Relaxed point defects in NaS4Nb2Cu (P3m1)

Each is one defect in a periodic cell, named by the atoms that it adds and removes. Nearby atoms may have rearranged, and its site needn't be the most stable one. Unless it was free, the lattice is the bulk crystal's, which may come from another functional.

One interstitial S atom (Cu9Na9Nb18S37, charge -3, atomic moments summing to 0.7 μB), loosely relaxed in r2SCAN:
73
Lattice="10.1898 0 0 5.0949 8.8246 0 0 0 13.7659" pbc="T T T"
S 8.569 4.917 1.714
S 11.891 4.918 1.722
S 10.233 7.804 1.716
S 3.484 2 1.79
S 6.795 1.981 1.777
S 5.136 4.854 1.789
S 10.231 1.89 1.86
S 6.774 7.885 1.855
S 13.699 7.879 1.881
Nb 3.538 0.006 3.278
Nb 6.738 0.002 3.301
Nb 1.785 3.02 3.293
Nb 8.482 3.014 3.293
Nb 3.386 5.781 3.303
Nb 6.889 5.802 3.284
Nb 10.224 5.876 3.338
Nb 5.149 2.937 3.414
Nb 5.149 8.822 3.626
S 7.133 7.682 4.745
S 10.224 2.272 4.763
S 13.36 7.68 4.779
S 6.921 1.927 4.945
S 8.519 4.881 4.906
S 11.948 4.898 4.915
S 10.244 7.863 4.902
S 3.427 1.939 4.993
S 5.178 4.962 4.964
S 5.184 8.817 6.293
Cu 8.309 1.144 6.595
Cu 7.013 4.761 6.648
Cu 5.232 6.547 6.645
Cu 4.485 0.298 6.664
Cu 2.055 1.168 6.674
Cu 2.583 3.701 6.652
Cu 10.319 3.011 6.793
Cu 7.72 7.28 6.791
Cu 12.646 7.302 6.777
S 5.051 0.952 8.707
S 3.348 3.92 8.711
S 10.163 3.884 8.74
S 6.782 3.951 8.705
S 11.895 6.876 8.729
S 1.715 1.004 8.848
S 8.425 1.009 8.791
S 5.065 6.816 8.823
S 8.439 6.892 8.763
Nb 5.078 2.944 10.242
Nb 10.175 5.885 10.241
Nb 3.393 0.016 10.33
Nb 6.761 0.01 10.285
Nb 10.168 0.006 10.298
Nb 8.453 2.961 10.291
Nb 11.879 2.955 10.321
Nb 6.772 5.874 10.318
Nb 13.567 5.873 10.302
S 5.091 1.001 11.843
S 8.462 0.984 11.844
S 3.399 3.914 11.845
S 6.758 3.911 11.841
S 10.16 3.934 11.83
S 8.49 6.855 11.845
S 11.863 6.861 11.821
S 1.671 0.983 11.88
S 5.068 6.865 11.866
Na 10.21 5.883 13.637
Na 3.389 0.009 13.708
Na 10.188 0.002 13.713
Na 1.696 2.925 13.709
Na 5.111 2.945 13.684
Na 8.511 2.921 13.696
Na 3.416 5.903 13.712
Na 6.791 5.905 13.705
Na 11.926 8.817 13.702

Na in place of one Nb atom (Cu9Na10Nb17S36, charge -2, atomic moments summing to 1.6 μB), relaxed in r2SCAN:
72
Lattice="10.1898 0 0 5.0949 8.8246 0 0 0 13.7659" pbc="T T T"
Na 5.11 8.819 0.068
S 6.777 1.951 1.949
S 10.187 2.099 1.87
S 5.088 4.876 1.947
S 8.505 4.901 1.894
S 11.874 4.914 1.905
S 6.919 7.759 1.878
S 10.2 7.816 1.908
S 13.488 7.78 1.894
S 3.379 1.939 1.967
Na 0.018 0.001 3.453
Nb 5.08 2.921 3.521
Nb 8.456 3.011 3.471
Nb 11.871 3.026 3.48
Nb 6.845 5.8 3.475
Nb 13.535 5.823 3.479
Nb 10.182 5.868 3.495
Nb 8.568 8.75 3.489
Nb 11.818 8.793 3.481
S 3.339 1.922 5.126
S 6.829 1.937 5.115
S 10.175 2.09 5.127
S 5.096 4.925 5.105
S 8.498 4.894 5.143
S 11.877 4.914 5.143
S 6.897 7.752 5.133
S 13.512 7.785 5.11
S 10.209 7.809 5.155
Cu 5.089 1.033 6.418
Cu 6.649 3.842 6.448
Cu 3.464 3.885 6.425
Cu 1.349 0.781 6.48
Cu 8.871 0.773 6.507
Cu 10.203 3.844 6.514
Cu 8.439 6.9 6.509
Cu 12.009 6.91 6.514
Cu 5.1 7.351 6.534
S 1.692 0.969 8.648
S 5.095 0.972 8.627
S 3.397 3.915 8.631
S 6.792 3.913 8.637
S 8.497 0.971 8.656
S 10.192 3.93 8.669
S 8.506 6.848 8.667
S 5.096 6.861 8.661
S 11.882 6.85 8.667
Nb 6.801 0.001 10.195
Nb 1.708 2.936 10.194
Nb 5.097 2.936 10.185
Nb 8.497 2.938 10.196
Nb 3.406 5.879 10.199
Nb 6.799 5.878 10.196
Nb 10.2 5.883 10.21
Nb 5.103 8.823 10.218
Nb 8.497 8.824 10.191
S 1.703 0.972 11.774
S 5.095 0.973 11.763
S 8.493 0.971 11.777
S 3.401 3.911 11.767
S 6.787 3.907 11.764
S 10.193 3.91 11.763
S 5.099 6.855 11.778
S 8.491 6.857 11.764
S 11.895 6.859 11.768
Na 5.083 2.922 13.724
Na 8.498 2.929 13.701
Na 11.877 2.934 13.704
Na 6.8 5.876 13.702
Na 10.188 5.874 13.687
Na 13.586 5.895 13.712
Na 8.491 8.799 13.707
Na 11.902 8.804 13.713

Na in place of one Nb atom (Cu9Na10Nb17S36, charge -4), relaxed in r2SCAN:
72
Lattice="10.1898 0 0 5.0949 8.8246 0 0 0 13.7659" pbc="T T T"
Na 5.096 8.819 0.081
S 3.395 1.95 1.927
S 6.783 1.956 1.919
S 10.187 2.054 1.869
S 5.094 4.879 1.919
S 8.498 4.897 1.89
S 11.884 4.897 1.881
S 6.881 7.783 1.867
S 10.192 7.829 1.878
S 13.499 7.785 1.859
Nb 5.089 2.928 3.492
Nb 8.468 2.98 3.452
Nb 11.899 2.989 3.462
Nb 3.356 5.811 3.456
Nb 6.822 5.822 3.453
Nb 10.188 5.87 3.468
Na 5.097 8.81 3.506
Nb 8.555 8.793 3.463
Nb 11.813 8.804 3.456
S 3.376 1.942 5.123
S 6.816 1.952 5.11
S 5.104 4.907 5.104
S 8.488 4.891 5.092
S 11.889 4.903 5.116
S 10.201 7.825 5.124
S 13.456 7.755 5.148
S 10.177 2.128 5.159
S 6.937 7.733 5.16
Cu 1.316 0.751 6.448
Cu 5.104 1.028 6.42
Cu 3.457 3.893 6.427
Cu 6.715 3.869 6.444
Cu 8.886 0.747 6.488
Cu 10.19 3.952 6.509
Cu 8.507 6.844 6.516
Cu 11.93 6.862 6.533
Cu 5.091 7.343 6.508
S 1.692 0.969 8.637
S 5.096 0.971 8.634
S 3.396 3.918 8.637
S 6.794 3.916 8.643
S 8.494 0.971 8.65
S 10.189 3.938 8.673
S 8.511 6.845 8.676
S 11.874 6.847 8.684
S 5.096 6.862 8.655
Nb 0.007 -0.001 10.213
Nb 3.4 0 10.196
Nb 6.8 0.001 10.202
Nb 1.705 2.936 10.196
Nb 5.099 2.937 10.192
Nb 8.497 2.938 10.202
Nb 3.406 5.88 10.205
Nb 6.799 5.881 10.204
Nb 10.198 5.881 10.229
S 1.7 0.973 11.775
S 5.093 0.975 11.77
S 8.493 0.973 11.78
S 3.399 3.909 11.771
S 6.789 3.911 11.772
S 10.192 3.905 11.777
S 5.098 6.858 11.783
S 8.486 6.861 11.78
S 11.898 6.86 11.782
Na 5.089 2.928 13.74
Na 8.503 2.932 13.739
Na 11.875 2.93 13.74
Na 6.798 5.886 13.74
Na 10.195 5.872 13.725
Na 13.584 5.888 13.739
Na 8.484 8.805 13.74
Na 11.897 8.805 13.738

Na in place of one Nb atom (Cu9Na10Nb17S36, charge -1, atomic moments summing to 0.8 μB), relaxed in r2SCAN:
72
Lattice="10.1898 0 0 5.0949 8.8246 0 0 0 13.7659" pbc="T T T"
Na 5.105 8.809 0.056
S 10.184 2.096 1.878
S 8.514 4.9 1.915
S 11.866 4.907 1.927
S 6.928 7.747 1.878
S 10.194 7.824 1.942
S 13.472 7.766 1.896
S 3.387 1.943 1.975
S 6.779 1.949 1.966
S 5.084 4.886 1.965
Na 5.112 8.815 3.421
Nb 5.084 2.925 3.535
Nb 8.475 3.003 3.485
Nb 11.873 3.006 3.494
Nb 6.857 5.815 3.486
Nb 13.513 5.834 3.497
Nb 10.182 5.867 3.514
Nb 8.547 8.771 3.505
Nb 11.826 8.785 3.508
S 3.349 1.933 5.141
S 6.834 1.945 5.129
S 10.177 2.046 5.111
S 5.1 4.939 5.11
S 6.868 7.766 5.13
S 13.537 7.796 5.119
S 8.495 4.893 5.155
S 11.872 4.902 5.159
S 10.197 7.819 5.158
Cu 5.105 1.019 6.42
Cu 3.466 3.912 6.431
Cu 1.369 0.793 6.488
Cu 8.855 0.787 6.515
Cu 10.193 3.807 6.487
Cu 6.641 3.852 6.454
Cu 8.416 6.912 6.491
Cu 11.998 6.913 6.48
Cu 5.101 7.338 6.545
S 1.697 0.969 8.649
S 5.098 0.974 8.627
S 3.401 3.914 8.632
S 6.793 3.914 8.637
S 8.496 0.971 8.659
S 10.192 3.921 8.654
S 5.099 6.859 8.665
S 8.503 6.851 8.656
S 11.888 6.852 8.652
Nb 0.01 -0.001 10.215
Nb 3.406 -0.001 10.186
Nb 1.708 2.937 10.186
Nb 5.102 2.938 10.185
Nb 8.499 2.939 10.19
Nb 3.406 5.88 10.192
Nb 6.803 5.879 10.193
Nb 10.201 5.881 10.191
Nb 11.897 8.823 10.188
S 1.705 0.972 11.766
S 5.097 0.972 11.756
S 8.493 0.971 11.769
S 3.4 3.911 11.758
S 6.791 3.909 11.759
S 10.194 3.916 11.751
S 5.098 6.855 11.77
S 8.498 6.856 11.752
S 11.891 6.857 11.754
Na 5.085 2.925 13.719
Na 8.501 2.929 13.692
Na 11.877 2.932 13.697
Na 6.803 5.874 13.691
Na 10.191 5.88 13.685
Na 13.581 5.885 13.7
Na 8.493 8.801 13.7
Na 11.897 8.804 13.704

Na in place of one Nb atom (Cu9Na10Nb17S36, charge -3, atomic moments summing to 0.8 μB), loosely relaxed in r2SCAN:
72
Lattice="10.1898 0 0 5.0949 8.8246 0 0 0 13.7659" pbc="T T T"
Na 5.093 8.808 0.083
S 3.405 1.955 1.929
S 6.784 1.951 1.926
S 10.182 2.064 1.867
S 5.094 4.891 1.933
S 8.517 4.899 1.884
S 11.874 4.889 1.9
S 6.893 7.767 1.874
S 10.185 7.83 1.907
S 13.479 7.77 1.88
Nb 5.094 2.931 3.499
Nb 1.721 2.976 3.465
Nb 8.462 2.999 3.454
Nb 6.862 5.813 3.46
Nb 13.521 5.813 3.473
Nb 10.18 5.861 3.484
Na 5.095 8.816 3.47
Nb 8.545 8.815 3.471
Nb 11.813 8.805 3.473
S 3.376 1.946 5.13
S 6.83 1.954 5.108
S 10.175 2.093 5.126
S 5.112 4.924 5.092
S 8.501 4.888 5.119
S 11.875 4.885 5.129
S 6.904 7.748 5.131
S 10.185 7.823 5.13
S 13.482 7.766 5.137
Cu 5.12 1.029 6.421
Cu 3.483 3.91 6.431
Cu 1.36 0.786 6.458
Cu 8.878 0.768 6.5
Cu 6.649 3.843 6.459
Cu 10.19 3.844 6.522
Cu 8.44 6.88 6.511
Cu 11.944 6.876 6.505
Cu 5.103 7.361 6.528
S 1.692 0.97 8.641
S 5.096 0.974 8.631
S 3.398 3.918 8.636
S 6.793 3.916 8.646
S 8.497 0.972 8.654
S 10.189 3.932 8.675
S 8.506 6.846 8.67
S 11.876 6.849 8.666
S 5.096 6.863 8.659
Nb 0.008 -0.001 10.219
Nb 3.401 0 10.194
Nb 6.8 0 10.197
Nb 1.707 2.936 10.197
Nb 5.099 2.939 10.193
Nb 8.496 2.938 10.203
Nb 3.404 5.881 10.201
Nb 6.799 5.881 10.204
Nb 10.199 5.883 10.219
S 1.702 0.972 11.776
S 5.095 0.974 11.766
S 8.491 0.97 11.779
S 3.399 3.912 11.77
S 6.79 3.911 11.772
S 10.194 3.909 11.772
S 5.095 6.854 11.781
S 8.492 6.861 11.773
S 11.896 6.861 11.773
Na 5.094 2.932 13.733
Na 8.506 2.929 13.722
Na 11.876 2.927 13.731
Na 6.806 5.883 13.724
Na 10.201 5.879 13.712
Na 13.578 5.883 13.731
Na 8.487 8.805 13.731
Na 11.893 8.804 13.731

Na in place of one S atom (Cu9Na10Nb18S35, charge +1), relaxed in r2SCAN:
72
Lattice="10.1898 0 0 5.0949 8.8246 0 0 0 13.7659" pbc="T T T"
S 3.395 1.966 1.931
S 6.795 1.963 1.924
S 10.19 1.961 1.866
S 8.485 4.905 1.928
S 11.892 4.9 1.929
S 6.794 7.838 1.927
S 13.586 7.844 1.922
S 5.099 4.906 1.964
S 10.186 7.842 1.956
Nb 10.192 0.058 3.425
Nb 8.549 2.912 3.429
Nb 11.818 2.902 3.435
Nb 3.375 0.007 3.492
Nb 6.809 0.007 3.489
Nb 5.096 2.927 3.499
Nb 6.805 5.889 3.506
Nb 10.187 5.858 3.492
Nb 13.575 5.889 3.499
S 3.318 1.999 5.104
S 6.887 1.992 5.107
S 8.52 4.796 5.099
S 11.88 4.811 5.103
S 5.098 4.905 5.094
S 10.198 7.847 5.116
S 6.714 7.922 5.097
S 13.665 7.909 5.104
Cu 5.087 1.028 6.419
Cu 6.716 3.981 6.449
Cu 8.427 6.825 6.396
Cu 11.929 6.824 6.415
Na 10.171 1.947 6.503
Cu 3.499 3.983 6.459
Cu 5.112 6.767 6.451
Cu 2.582 0.464 6.66
Cu 7.595 0.456 6.671
Cu 10.186 4.945 6.661
S 1.703 0.978 8.606
S 5.093 0.989 8.616
S 8.486 0.975 8.609
S 3.404 3.925 8.625
S 6.785 3.924 8.621
S 10.191 3.925 8.607
S 5.095 6.853 8.622
S 8.481 6.856 8.604
S 11.896 6.855 8.615
Nb 3.404 0.001 10.164
Nb 6.795 0.001 10.165
Nb 5.102 2.947 10.169
Nb 8.489 2.948 10.154
Nb 1.717 2.951 10.157
Nb 3.405 5.888 10.168
Nb 6.8 5.887 10.164
Nb 10.194 5.888 10.163
Nb 5.102 8.821 10.153
S 1.699 0.977 11.719
S 5.094 0.976 11.733
S 8.492 0.978 11.719
S 3.397 3.919 11.736
S 6.797 3.92 11.733
S 10.19 3.92 11.719
S 5.097 6.864 11.733
S 8.494 6.862 11.732
S 11.885 6.862 11.733
Na 0.001 0 13.652
Na 1.698 2.938 13.653
Na 5.097 2.943 13.683
Na 8.496 2.939 13.652
Na 3.4 5.882 13.682
Na 6.792 5.88 13.678
Na 10.191 5.885 13.674
Na 8.495 8.821 13.675
Na 11.884 8.821 13.674

Na in place of one S atom (Cu9Na10Nb18S35, charge -1, atomic moments summing to 1.6 μB), loosely relaxed in r2SCAN:
72
Lattice="10.1898 0 0 5.0949 8.8246 0 0 0 13.7659" pbc="T T T"
S 3.401 1.962 1.895
S 6.796 1.958 1.899
S 10.196 1.957 1.909
S 5.094 4.9 1.944
S 8.479 4.898 1.908
S 11.892 4.903 1.904
S 6.788 7.826 1.901
S 10.182 7.831 1.909
S 13.585 7.836 1.898
Nb 3.364 0.008 3.445
Nb 6.804 0 3.445
Nb 10.187 0.012 3.436
Nb 8.517 2.925 3.442
Nb 11.865 2.927 3.444
Nb 5.093 2.918 3.479
Nb 10.183 5.84 3.456
Nb 6.805 5.885 3.482
Nb 13.568 5.886 3.484
S 10.187 7.845 5.036
S 3.35 1.984 5.115
S 6.853 1.98 5.101
S 8.5 4.829 5.108
S 11.889 4.837 5.127
S 5.103 4.904 5.084
S 6.744 7.891 5.098
S 13.636 7.884 5.105
Na 10.201 1.979 6.402
Cu 5.089 0.891 6.482
Cu 3.494 3.983 6.467
Cu 6.698 3.965 6.467
Cu 5.12 6.761 6.46
Cu 8.548 6.911 6.462
Cu 11.863 6.885 6.46
Cu 2.561 0.468 6.673
Cu 7.628 0.484 6.657
Cu 10.174 4.948 6.664
S 1.707 0.98 8.628
S 8.481 0.976 8.626
S 3.408 3.93 8.643
S 6.786 3.927 8.642
S 10.191 3.936 8.624
S 5.095 6.859 8.639
S 5.097 0.984 8.667
S 8.491 6.866 8.665
S 11.888 6.868 8.661
Nb 0.006 0.002 10.176
Nb 3.402 0.007 10.209
Nb 6.801 0.006 10.209
Nb 1.715 2.955 10.178
Nb 5.101 2.953 10.198
Nb 8.491 2.952 10.176
Nb 3.405 5.89 10.194
Nb 6.798 5.89 10.194
Nb 10.196 5.89 10.209
S 1.691 0.988 11.75
S 8.502 0.988 11.75
S 10.191 3.914 11.747
S 5.095 0.986 11.773
S 3.394 3.924 11.762
S 6.802 3.922 11.759
S 5.096 6.871 11.758
S 8.488 6.862 11.772
S 11.893 6.861 11.772
Na 10.19 0.013 13.699
Na 5.099 2.946 13.708
Na 8.506 2.933 13.701
Na 11.88 2.937 13.699
Na 3.402 5.879 13.709
Na 6.786 5.876 13.704
Na 10.187 5.876 13.701
Na 8.489 8.823 13.702
Na 11.886 8.822 13.701

Na in place of one S atom (Cu9Na10Nb18S35, charge -3), loosely relaxed in r2SCAN:
72
Lattice="10.1898 0 0 5.0949 8.8246 0 0 0 13.7659" pbc="T T T"
S 6.805 2.012 1.839
S 8.454 4.897 1.849
S 6.764 7.823 1.827
S 10.175 7.846 1.821
S 13.613 7.842 1.82
S 3.409 2.027 1.852
S 10.223 1.995 1.865
S 5.094 4.909 1.921
S 11.939 4.902 1.851
Nb 6.828 0.031 3.339
Nb 3.328 0.059 3.346
Nb 10.182 0.04 3.369
Nb 8.529 2.931 3.401
Nb 11.887 2.966 3.421
Nb 10.201 5.819 3.362
Nb 6.803 5.905 3.437
Nb 13.575 5.924 3.448
Nb 5.111 2.928 3.46
S 10.175 7.864 4.861
S 6.884 1.943 5.045
S 8.52 4.861 5.031
S 6.747 7.933 5.006
S 13.613 7.946 5.014
S 3.357 1.962 5.074
S 5.11 4.947 5.097
S 11.871 4.906 5.074
Na 10.154 1.859 6.397
Cu 3.459 3.899 6.414
Cu 6.692 3.877 6.431
Cu 5.119 6.831 6.447
Cu 8.895 7.031 6.64
Cu 2.572 0.37 6.689
Cu 5.06 0.375 6.691
Cu 7.543 0.367 6.72
Cu 10.143 4.886 6.661
Cu 11.406 7.024 6.655
S 3.406 3.932 8.628
S 6.804 3.925 8.631
S 5.102 6.878 8.639
S 1.732 0.964 8.659
S 8.47 0.965 8.665
S 10.195 3.95 8.656
S 5.104 0.965 8.754
S 8.506 6.87 8.768
S 11.881 6.877 8.759
Nb 0.012 0.016 10.206
Nb 8.501 2.947 10.199
Nb 1.718 2.951 10.195
Nb 5.102 2.96 10.205
Nb 3.409 5.888 10.21
Nb 6.806 5.89 10.218
Nb 3.4 -0.001 10.292
Nb 6.809 0.006 10.293
Nb 10.194 5.892 10.293
S 1.686 1.006 11.792
S 5.097 1.017 11.831
S 8.519 1.004 11.795
S 3.401 3.928 11.766
S 6.801 3.923 11.767
S 10.2 3.9 11.784
S 5.1 6.872 11.768
S 8.472 6.854 11.848
S 11.916 6.854 11.84
Na 3.388 0.025 13.713
Na 6.799 0.02 13.705
Na 10.198 0.027 13.69
Na 1.711 2.958 13.691
Na 5.103 2.977 13.704
Na 8.515 2.95 13.695
Na 3.428 5.878 13.702
Na 6.771 5.871 13.702
Na 10.197 5.867 13.715

Na in place of one S atom (Cu9Na10Nb18S35, charge -2, atomic moments summing to 0.8 μB), loosely relaxed in r2SCAN:
72
Lattice="10.1898 0 0 5.0949 8.8246 0 0 0 13.7659" pbc="T T T"
S 6.758 7.834 1.834
S 10.182 7.846 1.84
S 13.612 7.856 1.841
S 3.406 2.041 1.855
S 6.804 2.024 1.861
S 10.21 2.009 1.88
S 5.092 4.923 1.934
S 8.459 4.909 1.881
S 11.923 4.913 1.885
Nb 3.331 0.068 3.344
Nb 6.828 0.046 3.36
Nb 10.19 0.06 3.385
Nb 8.522 2.94 3.426
Nb 11.884 2.948 3.438
Nb 10.186 5.834 3.407
Nb 5.1 2.943 3.472
Nb 6.795 5.921 3.455
Nb 13.576 5.936 3.465
S 10.162 7.892 4.869
S 6.755 7.947 5.014
S 13.627 7.952 5.034
S 3.358 1.952 5.076
S 6.87 1.957 5.062
S 8.491 4.873 5.069
S 11.897 4.894 5.098
S 5.102 4.955 5.101
Na 10.162 1.849 6.434
Cu 3.474 3.893 6.42
Cu 6.672 3.881 6.433
Cu 5.128 6.849 6.438
Cu 10.153 4.852 6.639
Cu 8.883 7.031 6.613
Cu 11.451 7.016 6.607
Cu 2.571 0.396 6.685
Cu 5.061 0.367 6.694
Cu 7.557 0.407 6.696
S 3.409 3.918 8.626
S 6.798 3.916 8.628
S 10.198 3.937 8.641
S 5.102 6.867 8.631
S 1.73 0.956 8.653
S 5.107 0.958 8.747
S 8.471 0.956 8.651
S 8.506 6.854 8.744
S 11.886 6.86 8.736
Nb 0.011 0.004 10.194
Nb 1.722 2.94 10.186
Nb 8.496 2.941 10.186
Nb 5.106 2.954 10.201
Nb 3.411 5.879 10.2
Nb 6.802 5.879 10.205
Nb 10.201 5.88 10.27
Nb 8.496 8.817 10.273
Nb 11.909 8.814 10.273
S 1.686 0.994 11.779
S 5.101 1 11.817
S 8.517 0.996 11.779
S 3.4 3.92 11.761
S 6.804 3.917 11.761
S 10.199 3.892 11.766
S 8.477 6.843 11.826
S 11.915 6.842 11.824
S 5.099 6.863 11.76
Na 3.388 0.021 13.704
Na 6.803 0.018 13.701
Na 10.193 0.029 13.685
Na 5.104 2.975 13.699
Na 8.513 2.953 13.694
Na 11.892 2.96 13.69
Na 3.421 5.88 13.709
Na 6.774 5.874 13.701
Na 10.196 5.866 13.711

Cu in place of one Nb atom (Cu10Na9Nb17S36, charge +2), loosely relaxed in r2SCAN:
72
Lattice="10.1898 0 0 5.0949 8.8246 0 0 0 13.7659" pbc="T T T"
S 3.395 1.961 1.98
S 6.799 1.966 1.98
S 10.189 1.962 1.974
S 5.101 4.903 1.983
S 8.493 4.902 1.982
S 11.894 4.907 1.974
S 6.794 7.84 1.973
S 10.195 7.844 1.969
S 13.597 7.848 1.965
Nb 5.088 2.934 3.523
Nb 8.492 2.94 3.536
Nb 11.879 2.94 3.524
Nb 6.794 5.881 3.538
Nb 10.19 5.88 3.526
Nb 13.585 5.883 3.526
Nb 5.096 8.821 3.515
Nb 8.487 8.813 3.523
Nb 11.888 8.819 3.52
S 3.392 1.954 5.144
S 6.781 1.958 5.146
S 10.203 1.946 5.156
S 5.092 4.893 5.152
S 8.517 4.918 5.177
S 11.889 4.916 5.166
S 10.203 7.844 5.161
S 6.788 7.864 5.161
S 13.605 7.861 5.15
Cu 8.44 1.016 6.45
Cu 3.389 3.891 6.448
Cu 6.797 3.92 6.416
Cu 5.071 6.796 6.445
Cu 1.731 1.027 6.517
Cu 5.068 0.988 6.454
Cu 10.21 3.873 6.47
Cu 8.469 6.911 6.468
Cu 11.942 6.893 6.466
S 5.081 0.995 8.641
S 8.401 1.046 8.616
S 3.402 3.901 8.637
S 6.778 3.912 8.609
S 5.105 6.749 8.616
S 11.91 6.875 8.65
S 1.717 0.992 8.691
S 10.199 3.9 8.658
S 8.474 6.883 8.656
Cu 15.203 8.776 9.636
Nb 3.437 0.054 10.209
Nb 6.772 0.059 10.178
Nb 5.099 2.944 10.196
Nb 1.765 2.953 10.214
Nb 8.428 2.969 10.185
Nb 3.437 5.833 10.181
Nb 6.785 5.814 10.185
Nb 10.2 5.891 10.186
S 8.451 1.031 11.738
S 10.191 3.914 11.74
S 5.119 6.786 11.746
S 8.485 6.87 11.737
S 11.916 6.88 11.722
S 1.781 1.031 11.792
S 5.111 0.989 11.761
S 3.415 3.929 11.766
S 6.789 3.916 11.777
Na 0.012 0.005 13.584
Na 3.388 0.016 13.735
Na 6.828 0.02 13.721
Na 1.705 2.929 13.737
Na 5.094 2.941 13.743
Na 8.497 2.921 13.733
Na 3.429 5.901 13.726
Na 6.782 5.893 13.737
Na 10.201 5.891 13.724

Cu in place of one Nb atom (Cu10Na9Nb17S36, charge -2, atomic moments summing to 1.6 μB), loosely relaxed in r2SCAN:
72
Lattice="10.1898 0 0 5.0949 8.8246 0 0 0 13.7659" pbc="T T T"
Na 13.605 5.954 0.005
Na 11.941 8.801 -0.001
S 10.16 2.175 1.775
S 3.4 1.958 1.943
S 8.507 4.946 1.893
S 11.91 4.975 1.93
S 6.916 7.753 1.892
S 10.241 7.839 1.934
S 6.76 1.955 1.961
S 5.086 4.918 2
S 13.646 7.893 2.091
Cu 0.261 0.215 2.872
Nb 8.422 3.036 3.441
Nb 11.879 3.016 3.431
Nb 5.076 2.937 3.535
Nb 6.872 5.8 3.525
Nb 10.185 5.879 3.515
Nb 8.559 8.778 3.487
Nb 6.728 0.003 3.556
Nb 13.535 5.85 3.576
S 10.155 1.839 4.834
S 3.314 1.931 5.128
S 6.815 1.984 5.14
S 5.101 4.907 5.145
S 6.808 7.825 5.053
S 11.821 4.845 5.168
S 8.572 4.86 5.186
S 10.167 7.815 5.182
S 13.506 7.807 5.234
Cu 5.087 1.029 6.402
Cu 3.434 3.923 6.437
Cu 8.956 0.903 6.545
Cu 1.367 0.96 6.509
Cu 10.2 3.312 6.527
Cu 6.745 3.94 6.467
Cu 8.194 6.839 6.49
Cu 11.976 6.829 6.498
Cu 5.177 7.464 6.581
S 5.09 0.976 8.621
S 3.392 3.916 8.641
S 1.696 0.972 8.672
S 8.49 0.973 8.675
S 6.788 3.919 8.656
S 10.183 3.886 8.65
S 8.478 6.845 8.653
S 11.87 6.839 8.66
S 5.092 6.868 8.675
Nb 0.004 0.002 10.231
Nb 1.705 2.939 10.206
Nb 5.092 2.936 10.191
Nb 8.489 2.935 10.21
Nb 6.792 5.885 10.209
Nb 10.186 5.868 10.191
Nb 13.585 5.883 10.2
Nb 8.503 8.821 10.194
Nb 11.884 8.817 10.191
S 1.714 0.974 11.785
S 5.099 0.971 11.767
S 8.474 0.966 11.786
S 3.403 3.926 11.773
S 6.772 3.913 11.771
S 10.186 3.916 11.766
S 5.083 6.856 11.788
S 8.494 6.854 11.765
S 11.879 6.854 11.768
Na 5.081 2.944 13.735
Na 8.448 2.964 13.678
Na 11.908 2.98 13.689
Na 6.781 5.878 13.703
Na 10.192 5.877 13.699
Na 8.516 8.806 13.717
Na 0.017 0.019 13.752

Cu in place of one Nb atom (Cu10Na9Nb17S36, charge -4), loosely relaxed in r2SCAN:
72
Lattice="10.1898 0 0 5.0949 8.8246 0 0 0 13.7659" pbc="T T T"
Na 8.527 2.926 0.009
Na 11.841 2.913 0.014
Na 15.275 8.823 0.085
S 13.394 7.808 1.797
S 6.768 1.983 1.921
S 5.098 4.893 1.9
S 8.514 4.899 1.904
S 11.846 4.881 1.891
S 6.938 7.838 1.88
S 10.172 7.837 1.892
S 3.384 1.96 1.955
S 10.179 1.961 1.95
Cu 5.054 7.848 3.015
Nb 13.508 5.82 3.434
Nb 6.673 0.015 3.456
Nb 5.08 2.954 3.495
Nb 8.462 2.975 3.466
Nb 11.883 2.989 3.487
Nb 6.848 5.851 3.461
Nb 10.188 5.877 3.499
Nb 8.59 8.813 3.508
S 13.586 7.861 4.964
S 3.375 1.987 5.146
S 6.8 1.99 5.119
S 10.16 2.05 5.117
S 5.097 4.949 5.093
S 8.486 4.899 5.123
S 6.879 7.784 5.127
S 11.891 4.94 5.155
S 10.242 7.806 5.195
Cu 5.08 1.008 6.411
Cu 8.866 0.721 6.524
Cu 1.28 0.752 6.482
Cu 10.224 3.796 6.496
Cu 3.511 3.923 6.461
Cu 6.659 3.897 6.465
Cu 8.422 6.924 6.502
Cu 5.034 7.328 6.549
Cu 12.263 7.047 6.55
S 5.099 0.989 8.638
S 1.688 0.977 8.65
S 8.497 0.983 8.67
S 3.401 3.933 8.656
S 6.793 3.931 8.655
S 10.195 3.94 8.66
S 5.097 6.87 8.684
S 8.501 6.863 8.668
S 11.906 6.871 8.678
Nb 0.009 0.01 10.235
Nb 3.402 0.014 10.199
Nb 6.802 0.015 10.212
Nb 1.703 2.947 10.203
Nb 5.101 2.954 10.205
Nb 8.501 2.955 10.208
Nb 3.41 5.891 10.227
Nb 6.805 5.894 10.218
Nb 10.203 5.897 10.21
S 1.704 0.988 11.786
S 5.088 0.993 11.771
S 8.492 0.993 11.792
S 3.392 3.913 11.785
S 6.798 3.921 11.786
S 10.194 3.928 11.776
S 5.103 6.866 11.807
S 8.501 6.875 11.777
S 11.888 6.872 11.782
Na 3.404 0.023 13.729
Na 6.753 0.027 13.706
Na 5.078 2.949 13.744
Na 6.818 5.895 13.748
Na 10.193 5.897 13.727
Na 13.56 5.868 13.73
